Relaxed surfaces of La2Pd15Au2 (R-3m)

Miller indices refer to the conventional cell with roughly a = 9.2 Å, c = 13.7 Å. A slab's termination, or an adsorbate's site, needn't be the most stable one. Unless it was free, the lattice is the bulk crystal's, which may come from another functional.

A (11-20) slab (4 Au, 4 La and 30 Pd atoms), relaxed in RPBE with the first 16 atoms held:
38
Lattice="7.0918 0 0 1.9249 10.5134 0 0 0 23.5421" pbc="T T F"
Pd 3.546 0 11.06
Au 0.912 1.064 11.06
La 3.056 3.564 11.06
Pd 6.63 3.655 11.06
Pd 2.387 6.858 11.06
La 5.96 6.95 11.06
Au 8.105 9.45 11.06
Pd 5.222 1.603 12.482
Pd 3.794 8.91 12.482
Pd 0.962 5.257 12.879
Pd 2.647 0.989 13.424
Pd 0.481 2.628 13.391
Pd 5.408 4.268 13.358
Pd 3.609 6.246 13.358
Pd 1.444 7.885 13.391
Pd 6.37 9.524 13.424
Pd 3.029 3.495 8.277
Pd 5.988 7.018 8.277
Pd 0 0 8.61
Pd 2.548 0.884 8.685
Pd 0.494 2.637 8.679
Pd 5.514 4.389 8.72
Pd 3.503 6.124 8.72
Pd 8.522 7.876 8.679
Pd 6.468 9.629 8.685
Pd 0.962 5.257 9.113
Pd 5.084 1.771 9.471
Pd 3.933 8.742 9.471
Pd 0 0 14.004
Pd 2.769 3.689 14.509
Pd 6.247 6.825 14.509
La 4.979 1.82 15.271
La 4.038 8.694 15.271
Au 7.115 4.208 15.674
Au 1.902 6.306 15.674
Pd 1.349 1.643 15.785
Pd 7.668 8.871 15.785
Pd 4.508 5.257 15.862

A (11-20) slab (4 Au, 4 La and 30 Pd atoms), relaxed in RPBE with the first 19 atoms held:
38
Lattice="7.0918 0 0 1.9249 10.5134 0 0 0 23.5421" pbc="T T F"
Pd 4.508 5.257 6.43
Pd 1.349 1.643 6.507
Pd 7.668 8.871 6.507
Au 7.115 4.208 6.618
Au 1.902 6.306 6.618
La 4.979 1.82 7.022
La 4.038 8.694 7.022
Pd 2.769 3.689 7.783
Pd 6.247 6.825 7.783
Pd 0 0 8.288
Pd 2.647 0.989 8.868
Pd 0.481 2.628 8.901
Pd 5.408 4.268 8.934
Pd 3.609 6.246 8.934
Pd 1.444 7.885 8.901
Pd 6.37 9.524 8.868
Pd 0.962 5.257 9.414
Pd 5.222 1.603 9.81
Pd 3.794 8.91 9.81
La 3.036 3.607 11.066
La 5.981 6.907 11.066
Au 0.925 1.088 11.18
Au 8.092 9.426 11.18
Pd 3.546 0 11.27
Pd 6.63 3.645 11.256
Pd 2.387 6.869 11.256
Pd 5.069 1.781 12.826
Pd 3.948 8.733 12.826
Pd 0.962 5.257 13.158
Pd 0 0 13.608
Pd 2.537 0.877 13.618
Pd 0.488 2.63 13.617
Pd 5.516 4.39 13.583
Pd 3.5 6.124 13.583
Pd 8.529 7.884 13.617
Pd 6.48 9.637 13.618
Pd 3.023 3.494 13.868
Pd 5.994 7.02 13.868

A (11-20) slab with O added as an adsorbate (4 Au, 4 La, 1 O and 30 Pd atoms), relaxed in RPBE with the first 19 atoms held:
39
Lattice="7.0918 0 0 1.9249 10.5134 0 0 0 23.5421" pbc="T T F"
Pd 3.029 3.495 7.027
Pd 5.988 7.018 7.027
Pd 0 0 7.36
Pd 2.548 0.884 7.435
Pd 0.494 2.637 7.429
Pd 8.522 7.876 7.429
Pd 6.468 9.629 7.435
Pd 5.514 4.389 7.47
Pd 3.503 6.124 7.47
Pd 0.962 5.257 7.863
Pd 5.084 1.771 8.221
Pd 3.933 8.742 8.221
Pd 3.546 0 9.81
Au 0.912 1.064 9.81
La 3.056 3.564 9.81
Pd 6.63 3.655 9.81
Pd 2.387 6.858 9.81
La 5.96 6.95 9.81
Au 8.105 9.45 9.81
Pd 5.27 1.558 11.132
Pd 3.753 8.936 11.132
Pd 0.966 5.254 11.551
Pd 0.489 2.631 12.099
Pd 5.328 4.215 12.118
Pd 3.64 6.263 12.14
Pd 1.445 7.881 12.132
Pd 6.374 9.462 12.105
Pd 2.655 1.033 12.196
Pd 1.95 10.499 12.7
Pd 6.227 6.767 13.146
Pd 2.743 3.729 13.259
La 4.867 1.527 14.246
Au 7.122 4.265 14.338
La 4.295 8.991 14.269
Au 1.915 6.397 14.403
Pd 1.234 1.704 14.51
Pd 7.549 8.827 14.521
Pd 4.504 5.272 14.606
O 5.892 10.244 15.219

A (11-20) slab with O added as an adsorbate (4 Au, 4 La, 1 O and 30 Pd atoms), relaxed in RPBE with the first 19 atoms held:
39
Lattice="7.0918 0 0 1.9249 10.5134 0 0 0 23.5421" pbc="T T F"
Pd 3.029 3.495 7.027
Pd 5.988 7.018 7.027
Pd 0 0 7.36
Pd 2.548 0.884 7.435
Pd 0.494 2.637 7.429
Pd 8.522 7.876 7.429
Pd 6.468 9.629 7.435
Pd 5.514 4.389 7.47
Pd 3.503 6.124 7.47
Pd 0.962 5.257 7.863
Pd 5.084 1.771 8.221
Pd 3.933 8.742 8.221
Pd 3.546 0 9.81
Au 0.912 1.064 9.81
La 3.056 3.564 9.81
Pd 6.63 3.655 9.81
Pd 2.387 6.858 9.81
La 5.96 6.95 9.81
Au 8.105 9.45 9.81
Pd 5.269 1.563 11.129
Pd 3.748 8.95 11.129
Pd 0.962 5.257 11.549
Pd 2.645 1.041 12.149
Pd 0.481 2.63 12.109
Pd 5.347 4.231 12.121
Pd 3.67 6.282 12.121
Pd 1.444 7.884 12.109
Pd 6.372 9.472 12.149
Pd 0 0 12.717
Pd 2.762 3.731 13.204
Pd 6.255 6.783 13.204
La 4.776 1.514 14.289
La 4.241 8.999 14.289
Au 7.105 4.206 14.356
Au 1.912 6.308 14.356
Pd 1.324 1.699 14.504
Pd 7.692 8.814 14.504
Pd 4.508 5.257 14.597
O 3.546 0 15.302

A (11-20) slab (4 Au, 4 La and 30 Pd atoms), relaxed in RPBE with the first 19 atoms held:
38
Lattice="7.0918 0 0 1.9249 10.5134 0 0 0 23.5421" pbc="T T F"
Pd 3.029 3.495 7.027
Pd 5.988 7.018 7.027
Pd 0 0 7.36
Pd 2.548 0.884 7.435
Pd 0.494 2.637 7.429
Pd 8.522 7.876 7.429
Pd 6.468 9.629 7.435
Pd 5.514 4.389 7.47
Pd 3.503 6.124 7.47
Pd 0.962 5.257 7.863
Pd 5.084 1.771 8.221
Pd 3.933 8.742 8.221
Pd 3.546 0 9.81
Au 0.912 1.064 9.81
La 3.056 3.564 9.81
Pd 6.63 3.655 9.81
Pd 2.387 6.858 9.81
La 5.96 6.95 9.81
Au 8.105 9.45 9.81
Pd 5.288 1.551 11.099
Pd 3.729 8.963 11.101
Pd 0.963 5.256 11.56
Pd 0.505 2.627 12.114
Pd 5.362 4.24 12.131
Pd 3.654 6.274 12.132
Pd 8.511 7.886 12.114
Pd 2.661 1.022 12.231
Pd 6.356 9.492 12.231
Pd 7.089 0.001 12.754
Pd 2.749 3.715 13.27
Pd 6.269 6.797 13.267
La 4.992 1.82 13.964
La 4.026 8.698 13.959
Au 7.108 4.208 14.401
Au 1.905 6.301 14.403
Pd 1.303 1.671 14.545
Pd 7.716 8.84 14.545
Pd 4.508 5.258 14.631

A (11-20) slab with O2H added as an adsorbate (4 Au, 1 H, 4 La, 2 O and 30 Pd atoms), relaxed in RPBE with the first 19 atoms held:
41
Lattice="7.0918 0 0 1.9249 10.5134 0 0 0 23.5421" pbc="T T F"
Pd 3.029 3.495 7.027
Pd 5.988 7.018 7.027
Pd 0 0 7.36
Pd 2.548 0.884 7.435
Pd 0.494 2.637 7.429
Pd 8.522 7.876 7.429
Pd 6.468 9.629 7.435
Pd 5.514 4.389 7.47
Pd 3.503 6.124 7.47
Pd 0.962 5.257 7.863
Pd 5.084 1.771 8.221
Pd 3.933 8.742 8.221
Pd 3.546 0 9.81
Au 0.912 1.064 9.81
La 3.056 3.564 9.81
Pd 6.63 3.655 9.81
Pd 2.387 6.858 9.81
La 5.96 6.95 9.81
Au 8.105 9.45 9.81
Pd 3.725 8.969 11.128
Pd 5.275 1.542 11.164
Pd 8.038 5.26 11.54
Pd 0.477 2.606 12.125
Pd 5.329 4.209 12.1
Pd 3.65 6.277 12.11
Pd 1.445 7.893 12.124
Pd 6.375 9.478 12.121
Pd 2.649 1.023 12.182
Pd 0.034 0.004 12.825
Pd 2.765 3.765 13.119
Pd 6.223 6.757 13.116
La 4.214 8.894 14.241
Au 7.088 4.255 14.307
Au 1.902 6.355 14.371
Pd 1.404 1.775 14.55
Pd 7.563 8.752 14.516
La 4.635 1.516 14.565
Pd 4.486 5.284 14.58
O 5.929 9.944 15.225
O 3.003 2.109 16.121
H 2.772 1.634 16.935

A (11-20) slab with O2H added as an adsorbate (4 Au, 1 H, 4 La, 2 O and 30 Pd atoms), relaxed in RPBE with the first 19 atoms held:
41
Lattice="7.0918 0 0 1.9249 10.5134 0 0 0 23.5421" pbc="T T F"
Pd 3.029 3.495 7.027
Pd 5.988 7.018 7.027
Pd 0 0 7.36
Pd 2.548 0.884 7.435
Pd 0.494 2.637 7.429
Pd 8.522 7.876 7.429
Pd 6.468 9.629 7.435
Pd 5.514 4.389 7.47
Pd 3.503 6.124 7.47
Pd 0.962 5.257 7.863
Pd 5.084 1.771 8.221
Pd 3.933 8.742 8.221
Pd 3.546 0 9.81
Au 0.912 1.064 9.81
La 3.056 3.564 9.81
Pd 6.63 3.655 9.81
Pd 2.387 6.858 9.81
La 5.96 6.95 9.81
Au 8.105 9.45 9.81
Pd 5.287 1.544 11.128
Pd 3.785 8.913 11.15
Pd 0.976 5.232 11.547
Pd 0.498 2.625 12.097
Pd 5.301 4.19 12.138
Pd 3.633 6.245 12.106
Pd 1.449 7.889 12.101
Pd 6.373 9.469 12.112
Pd 2.664 1.032 12.194
Pd 1.976 10.489 12.688
Pd 6.219 6.767 13.057
Pd 2.765 3.717 13.272
La 4.893 1.503 14.262
Au 7.042 4.19 14.349
Au 1.78 6.298 14.283
Pd 1.243 1.693 14.508
Pd 7.575 8.815 14.487
Pd 4.464 5.393 14.624
La 4.371 8.833 14.574
O 6.011 10.24 15.288
O 4.55 7.117 16.119
H 5.257 6.938 16.758

A (11-20) slab with O2H added as an adsorbate (4 Au, 1 H, 4 La, 2 O and 30 Pd atoms), relaxed in RPBE with the first 19 atoms held:
41
Lattice="7.0918 0 0 1.9249 10.5134 0 0 0 23.5421" pbc="T T F"
Pd 3.029 3.495 7.027
Pd 5.988 7.018 7.027
Pd 0 0 7.36
Pd 2.548 0.884 7.435
Pd 0.494 2.637 7.429
Pd 8.522 7.876 7.429
Pd 6.468 9.629 7.435
Pd 5.514 4.389 7.47
Pd 3.503 6.124 7.47
Pd 0.962 5.257 7.863
Pd 5.084 1.771 8.221
Pd 3.933 8.742 8.221
Pd 3.546 0 9.81
Au 0.912 1.064 9.81
La 3.056 3.564 9.81
Pd 6.63 3.655 9.81
Pd 2.387 6.858 9.81
La 5.96 6.95 9.81
Au 8.105 9.45 9.81
Pd 5.249 1.591 11.124
Pd 3.793 8.892 11.153
Pd 0.985 5.242 11.561
Pd 0.502 2.639 12.102
Pd 5.343 4.228 12.121
Pd 3.625 6.237 12.139
Pd 1.441 7.867 12.124
Pd 6.37 9.468 12.109
Pd 2.663 1.034 12.201
Pd 1.939 10.497 12.519
Pd 6.205 6.776 13.106
Pd 2.746 3.688 13.286
La 4.993 1.552 14.242
Au 7.147 4.287 14.315
Au 1.93 6.393 14.4
Pd 1.131 1.662 14.526
Pd 7.535 8.773 14.5
La 4.225 9.152 14.495
Pd 4.517 5.265 14.595
O 6.108 10.245 15.21
O 1.143 0.001 16.017
H 1.437 0.346 16.874

A (11-20) slab (6 Au, 6 La and 45 Pd atoms), relaxed in r2SCAN with the first 19 atoms held:
57
Lattice="6.9678 0 0 1.8919 10.3297 0 0 0 27.9897" pbc="T T F"
Pd 3.484 0 12.4
Au 0.896 1.044 12.4
La 3.01 3.51 12.4
Pd 6.518 3.597 12.4
Pd 2.342 6.733 12.4
La 5.849 6.82 12.4
Au 7.964 9.286 12.4
Pd 5.139 1.569 13.792
Pd 3.721 8.761 13.792
Pd 0.946 5.165 14.198
Pd 2.605 0.977 14.724
Pd 0.473 2.582 14.69
Pd 5.309 4.188 14.657
Pd 3.551 6.142 14.657
Pd 1.419 7.747 14.69
Pd 6.255 9.353 14.724
Pd 0 0 15.183
Pd 2.775 3.596 15.589
Pd 6.085 6.734 15.589
Pd 1.306 1.667 7.74
Pd 4.43 5.165 7.669
Pd 7.553 8.663 7.74
Au 6.987 4.142 7.905
Au 1.873 6.188 7.905
La 4.882 1.788 8.237
La 3.977 8.541 8.237
Pd 2.703 3.664 9.016
Pd 6.157 6.665 9.016
Pd 0 0 9.445
Pd 2.625 1.012 10.001
Pd 6.235 9.317 10.001
Pd 0.501 2.576 10.134
Pd 5.257 4.156 10.128
Pd 3.603 6.174 10.128
Pd 8.358 7.754 10.134
Pd 0.946 5.165 10.681
Pd 5.196 1.501 11.055
Pd 3.664 8.829 11.055
La 4.912 1.634 16.864
Au 7.006 4.106 16.918
Au 1.854 6.224 16.918
La 3.947 8.696 16.864
Pd 1.411 1.593 17.003
Pd 4.43 5.165 17.01
Pd 7.448 8.737 17.003
Pd 2.936 3.419 18.551
Pd 5.924 6.911 18.551
Pd 0 0 18.841
Pd 2.493 0.85 19.297
Pd 7.434 2.583 19.313
Pd 5.424 4.305 19.322
Pd 0.946 5.165 19.308
Pd 3.435 6.025 19.322
Pd 1.426 7.747 19.313
Pd 6.367 9.48 19.297
Pd 4.944 1.736 19.614
Pd 3.915 8.594 19.614

A (10-11) slab (8 Au, 8 La and 60 Pd atoms), relaxed in r2SCAN with the first 28 atoms held:
76
Lattice="6.9678 0 0 1.8919 13.8065 0 0 0 29.3475" pbc="T T F"
Pd 0.473 0.413 12.337
Pd 1.419 7.316 12.337
Pd 5.309 1.636 13.378
Pd 2.342 5.037 13.378
La 5.849 5.102 13.435
Pd 6.255 8.539 13.378
Pd 3.288 11.941 13.378
La 6.795 12.006 13.435
Pd 2.775 0.575 13.682
Pd 0.946 2.671 13.682
Pd 3.721 7.478 13.682
Pd 1.892 9.575 13.682
Pd 3.551 3.098 14.674
Pd 4.497 10.001 14.674
Au 0.05 0.044 15.071
Au 0.996 6.947 15.071
Pd 4.43 0.825 15.764
Pd 6.085 2.922 15.764
Pd 1.419 4.277 15.764
Pd 3.721 5.632 15.764
Pd 5.376 7.728 15.764
Pd 7.031 9.825 15.764
Pd 2.365 11.18 15.764
Pd 4.667 12.535 15.764
Au 1.841 1.606 16.457
Au 2.787 8.51 16.457
Pd 6.255 5.456 16.855
Pd 7.201 12.359 16.855
Au 7.119 6.051 8.589
Pd 4.025 9.575 8.611
Au 7.792 13.037 8.616
Pd 4.547 6.944 8.819
Pd 6.491 8.719 8.845
Pd 1.492 10.408 8.839
Pd 3.398 0.23 8.926
Pd 0.652 3.403 8.906
Pd 3.47 12.132 8.858
Pd 5.336 2.013 8.989
Pd 2.739 5.026 8.966
Au 2.061 7.796 9.486
Au 0.884 0.855 9.615
Pd 5.968 11.321 9.683
Pd 5.268 4.565 9.946
Pd 5.048 0.23 11.094
Pd 0.947 4.998 11.078
Pd 6.033 7.144 11.069
Pd 1.841 11.891 11.083
La 3.053 2.661 11.152
Pd 6.538 2.697 11.323
Pd 3.555 6.117 11.293
Pd 7.441 9.596 11.257
Pd 4.497 12.965 11.281
La 3.995 9.57 11.372
Pd 6.109 1.037 17.905
Pd 1.822 5.896 17.927
La 3.969 3.46 18.034
Pd 6.898 7.984 18.047
La 4.923 10.379 18.004
Pd 2.856 12.692 17.994
Pd 0.476 3.423 18.09
Pd 4.362 6.875 18.081
Pd 8.347 10.323 18.067
Pd 5.377 13.8 18.082
Pd 1.454 1.14 19.394
Pd 2.268 8.182 19.4
La 7.725 12.825 20.046
La 6.714 5.835 20.056
Pd 4.868 8.409 20.198
Pd 2.929 10.667 20.211
Pd 3.972 1.445 20.275
Pd 6.404 2.547 20.306
Pd 1.997 3.664 20.265
Pd 3.362 5.976 20.306
Pd 7.135 9.816 20.314
Pd 4.689 12.654 20.316
Pd 4.466 3.888 21.305

A (0001) slab (6 Au, 6 La and 45 Pd atoms), relaxed in r2SCAN with the first 19 atoms held:
57
Lattice="9.1606 0 0 -4.5803 7.9333 0 0 0 27.961" pbc="T T F"
Au 0 5.289 12.356
Pd 2.257 1.303 13.08
Pd 6.904 1.303 13.08
Pd 4.58 5.328 13.08
Pd 4.58 0 13.249
Pd -2.29 3.967 13.249
Pd 2.29 3.967 13.249
Pd 0 2.606 13.418
Pd -2.324 6.63 13.418
Pd 2.324 6.63 13.418
Au 4.58 2.644 14.141
La 0 0 15.429
Pd 3.189 0.235 15.517
Pd 5.972 0.235 15.517
Pd 1.798 2.644 15.517
Pd 7.363 2.644 15.517
Pd 3.189 5.054 15.517
Pd 5.972 5.054 15.517
La 0 5.289 15.605
Au 0 0 8.142
Pd 0 2.661 8.625
Pd -2.276 6.603 8.625
Pd 2.276 6.603 8.625
Pd 4.58 0.084 8.717
Pd 2.363 3.925 8.717
Pd 6.797 3.925 8.717
Pd 2.286 1.32 8.972
Pd 6.874 1.32 8.972
Pd 4.58 5.293 8.972
Au 0 5.289 9.488
La 4.58 2.644 10.819
Pd -1.352 2.888 11.009
Pd 1.352 2.888 11.009
Pd -2.755 5.318 11.009
Pd 2.755 5.318 11.009
Pd -1.403 7.66 11.009
Pd 1.403 7.66 11.009
La 0 0 11.146
Au 4.58 2.644 16.841
Pd 0 2.708 17.589
Pd -2.235 6.579 17.589
Pd 2.235 6.579 17.589
Pd 2.21 1.276 17.811
Pd 6.951 1.276 17.811
Pd 4.58 5.382 17.811
Pd 4.58 0.01 17.922
Pd 2.299 3.962 17.922
Pd 6.862 3.962 17.922
Au 0 0 19.297
La 0 5.289 19.691
La 4.58 2.644 19.87
Pd -1.392 2.503 20.051
Pd 1.392 2.503 20.051
Pd -3.109 5.476 20.051
Pd 3.109 5.476 20.051
Pd -1.716 7.888 20.051
Pd 1.716 7.888 20.051

A (01-12) slab (4 Au, 4 La and 30 Pd atoms), relaxed in r2SCAN with the first 18 atoms held:
38
Lattice="6.9678 0 0 0 9.1606 0 0 0 24.993" pbc="T T F"
Pd 0.45 0 10.44
Pd 4.193 3.189 10.439
Pd 4.193 5.972 10.439
Pd 1.659 2.257 11.031
Au 6.917 4.58 10.964
Pd 1.659 6.904 11.031
Pd 6.022 1.798 12.008
Pd 2.538 4.58 12.008
Pd 6.022 7.363 12.008
Pd 3.417 2.257 12.985
Pd 3.417 6.904 12.985
Au 5.126 4.58 13.052
Pd 4.626 0 13.576
Pd 0.883 3.189 13.577
Pd 0.883 5.972 13.577
La 1.118 0 13.663
Pd 5.549 2.29 14.591
Pd 5.549 6.87 14.591
Au 6.333 0 7.961
Pd 4.358 1.899 8.005
Pd 4.358 7.261 8.005
Pd 5.114 4.58 8.339
Pd 1.867 1.352 8.478
Pd 1.867 7.808 8.478
La 2.113 4.58 8.753
Pd 6.569 2.451 9.304
Pd 6.569 6.709 9.304
La 4.003 0 10.379
La 3.011 4.58 15.477
Pd 6.686 4.58 15.575
Pd 3.279 1.365 15.684
Pd 3.279 7.795 15.684
Pd 0.742 2.2 16.101
Pd 0.742 6.96 16.101
Au 5.823 0 16.21
Pd 4.984 3.13 17.009
Pd 4.984 6.03 17.009
Pd 1.518 0 17.154

A (01-11) slab (10 Au, 10 La and 75 Pd atoms), relaxed in r2SCAN with the first 26 atoms held:
95
Lattice="9.1606 0 0 -4.5803 15.7523 0 0 0 26.9443" pbc="T T F"
Pd -1.391 6.388 11.45
Pd 1.391 6.388 11.45
Au 0 12.945 11.94
Pd 4.58 13.59 12.271
Pd 0 8.466 12.389
Pd 4.58 3.342 12.508
Au 0 3.986 12.839
Pd -1.391 10.543 13.329
Pd 1.391 10.543 13.329
Pd 2.324 2.393 13.463
Pd 6.837 2.393 13.463
Pd 2.783 5.174 13.531
Pd 6.378 5.174 13.531
La 4.58 10.349 13.487
Pd -2.29 13.05 13.531
Pd 2.29 13.05 13.531
La 4.58 -0.001 13.576
Pd 2.324 7.956 13.6
Pd 6.837 7.956 13.6
Pd -3.189 15.558 13.734
Pd 3.189 15.558 13.734
Au 0 6.363 14.224
Pd 4.58 7.007 14.555
Pd 0 1.883 14.674
Pd 0 12.511 14.792
Au 4.58 13.156 15.123
Pd 4.58 5.912 7.898
Au 4.58 1.354 8.498
Pd 0 1.219 8.558
Pd 2.161 2.671 8.814
Pd 7 2.671 8.814
Pd -2.203 10.408 8.846
Pd 2.203 10.408 8.846
Pd -2.349 15.62 8.885
Pd 2.349 15.62 8.885
Pd 2.267 5.4 9.039
Pd 6.894 5.4 9.039
Pd 3.192 7.891 8.996
Pd 5.969 7.891 8.996
La 0 7.665 9.242
Pd -1.42 12.97 9.21
Pd 1.42 12.97 9.21
La 4.58 13.245 9.315
Au 4.58 3.847 9.681
Pd 0 4.254 9.82
Pd 4.58 10.049 10.09
Pd 0 15.007 10.136
Au 0 10.632 10.417
Pd 3.176 1.357 11.084
Pd 5.985 1.357 11.084
Pd 2.256 3.858 11.232
Pd 6.905 3.858 11.232
Pd -2.329 9.069 11.2
Pd 2.329 9.069 11.2
Pd -2.724 11.761 11.198
Pd 2.724 11.761 11.198
La 0 1.231 11.28
Pd -2.343 14.556 11.312
Pd 2.343 14.556 11.312
La 4.58 6.604 11.353
Pd 1.399 3.967 15.648
Pd 7.762 3.967 15.648
La 4.58 3.761 15.689
Pd 2.263 6.492 15.834
Pd 6.898 6.492 15.834
La 0 9.109 15.795
Pd -2.239 11.554 15.754
Pd 2.239 11.554 15.754
Pd 2.331 1.28 15.856
Pd 6.83 1.28 15.856
Pd -1.857 14.34 15.864
Pd 1.857 14.34 15.864
Pd 3.173 9.01 15.953
Pd 5.988 9.01 15.953
Au 4.58 15.464 16.644
Pd 4.58 11.103 16.939
Pd 4.58 0.288 16.963
Pd 0 6.042 17.252
Au 4.58 6.444 17.423
La 0 12.854 17.747
La 0 2.669 17.792
Pd -3.161 13.145 17.857
Pd 3.161 13.145 17.857
Pd 3.222 2.481 18.029
Pd 5.939 2.481 18.029
Pd 2.358 4.953 18.031
Pd 6.802 4.953 18.031
Pd -2.155 7.687 18.225
Pd 2.155 7.687 18.225
Pd -2.234 10.486 18.174
Pd 2.234 10.486 18.174
Pd -2.375 15.712 18.214
Pd 2.375 15.712 18.214
Au 4.58 8.971 18.526
Pd 0 9.152 18.526

A (12-32) slab (8 Au, 8 La and 60 Pd atoms), relaxed in r2SCAN with the first 29 atoms held:
76
Lattice="10.5015 0 0 1.2553 11.4408 0 0 0 26.3402" pbc="T T F"
Pd 6.681 6.958 11.326
Au 6.439 4.082 11.362
Pd 1.43 6.904 11.366
Pd 4.037 6.029 11.641
Pd 1.794 4.321 11.681
La 7.762 10.046 11.687
Pd 10.502 2.228 11.884
Pd 2.625 1.834 12.179
Pd 7.876 1.834 12.179
Pd 5.251 1.439 12.474
La 9.246 5.063 12.672
Pd 2.469 9.08 12.718
Pd 4.712 10.788 12.678
Pd 5.076 8.204 12.992
Pd 10.327 8.151 13.032
Au 10.568 11.026 12.997
Pd 4.037 3.801 13.308
Pd 5.878 5.72 13.551
Pd 7.72 7.64 13.795
Au 1.188 0.415 14.106
Pd 6.681 3.237 14.11
Pd 1.43 3.29 14.07
Pd 7.045 0.653 14.424
Pd 9.288 2.361 14.385
La 2.511 6.378 14.431
Pd 6.506 10.001 14.628
Pd 3.881 9.607 14.923
Pd 9.131 9.607 14.923
Pd 1.255 9.213 15.218
Pd 4.464 1.659 8.124
Pd 3.805 11.159 8.297
Pd 1.356 10.28 8.495
Pd 6.461 10.515 8.568
Pd 6.319 3.479 8.703
Au 0.838 7.62 8.748
Pd 7.043 8.032 8.972
Pd 9.049 9.908 9.086
La 1.249 2.265 9.232
Pd 5.276 5.927 9.223
Pd 2.613 5.608 9.292
Pd 7.912 5.513 9.365
Pd 6.661 1.039 9.806
Pd 10.5 5.079 9.809
Pd 8.719 3.06 9.925
La 3.945 8.64 9.965
Pd 9.257 0.481 10.185
Au 3.99 3.398 10.211
Pd 3.979 0.459 10.392
Pd 9.241 7.475 10.58
Pd 11.08 9.416 10.84
Pd 2.565 11.259 10.921
La 3.966 1.372 15.417
Pd 7.701 5.443 15.502
Pd 9.905 7.121 15.458
Pd 5.051 4.505 15.739
Pd 10.283 4.548 15.7
Au 5.322 7.377 15.745
Pd 9.249 0.146 16.124
Pd 0.68 2.035 16.23
Pd 2.477 4.026 16.486
Au 7.691 8.128 16.939
Pd 7.929 10.921 16.875
La 7.768 2.791 17.05
Pd 2.713 11.022 16.978
Pd 2.998 8.371 17.14
Pd 5.366 9.88 17.169
Pd 1.216 6.366 17.328
Pd 3.832 5.978 17.668
Pd 6.432 5.643 17.846
Pd 9.101 5.894 17.814
La 10.59 9.182 17.759
Pd 4.838 0.869 18.039
Pd 4.695 3.472 18.101
Pd 2.402 1.857 18.239
Au 10.814 3.82 18.327
Pd 10.164 1.131 18.464

A (21-31) slab (8 Au, 8 La and 60 Pd atoms), relaxed in r2SCAN with the first 28 atoms held:
76
Lattice="6.9678 0 0 2.8379 16.1574 0 0 0 27.0383" pbc="T T F"
Pd 7.977 15.459 11.323
Pd 3.551 3.932 11.789
Au 8.91 12.559 11.916
Pd 0.946 2.866 11.953
Pd 1.419 5.482 12.212
Pd 6.322 13.561 12.212
Pd 1.892 8.098 12.472
Au 3.733 14.562 12.508
Pd 6.255 7.031 12.635
Pd 4.667 11.662 13.102
La 3.01 0.769 13.207
Pd 6.518 0.852 13.232
Pd 4.497 8.904 13.189
Pd 3.721 6.199 13.362
Pd 2.365 10.435 13.677
Pd 7.977 14.671 13.991
Pd 2.342 3.86 14.121
La 5.849 3.943 14.146
Pd 7.201 11.965 14.164
Pd 7.031 9.208 14.251
Pd 5.443 13.838 14.718
Au 7.964 6.308 14.845
Pd 2.838 12.772 14.881
Pd 5.376 7.309 15.141
Pd 3.311 15.388 15.141
Pd 0.946 1.846 15.401
Au 2.787 8.31 15.437
Pd 5.309 0.78 15.564
Pd 1.781 6.77 7.991
Pd 1.071 0.302 8.281
Pd 6.366 8.235 8.33
Pd 6.425 5.453 8.469
La 4.939 0.321 8.746
Pd 6.806 10.936 8.695
Pd 4.393 9.887 8.836
Au 6.979 2.712 9.053
Pd 4.447 3.769 9.149
Pd 1.869 9.116 9.149
Pd 2.391 11.698 9.213
Au 1.926 4.609 9.594
Pd 7.353 13.357 9.68
Pd 2.941 14.254 9.711
Pd 2.717 1.855 9.959
La 4.051 7.02 10.216
Pd 4.872 12.331 10.202
Pd 5.47 15.183 10.178
Pd 7.508 7.066 10.346
Pd 0.516 0.526 10.809
Pd 6.04 4.757 11.09
Pd 5.264 2.061 11.205
Pd 3.322 10.169 11.209
La 6.801 10.136 11.33
Pd 3.661 5.449 15.968
La 4.904 10.714 16.008
Pd 8.381 10.686 16.13
Pd 3.605 2.664 16.153
Pd 5.642 16.114 16.279
Pd 1.371 4.176 16.549
Pd 4.132 13.854 17.046
Pd 6.844 8.513 17.135
La 7.632 13.848 17.064
Pd 6.21 5.659 17.154
Pd 6.144 2.832 17.413
Au 6.958 0.062 17.745
Pd 1.787 6.601 17.674
Pd 4.349 7.502 17.671
Pd 2.36 9.17 18.138
Pd 2.919 11.788 18.099
Pd 4.425 0.914 18.191
Au 1.882 1.979 18.302
Pd 7.36 10.952 18.5
La 3.918 4.41 18.577
Pd 4.924 9.925 18.646
Pd 5.412 12.619 18.909
Pd 5.276 15.374 18.884
Pd 0.803 4.39 19.072
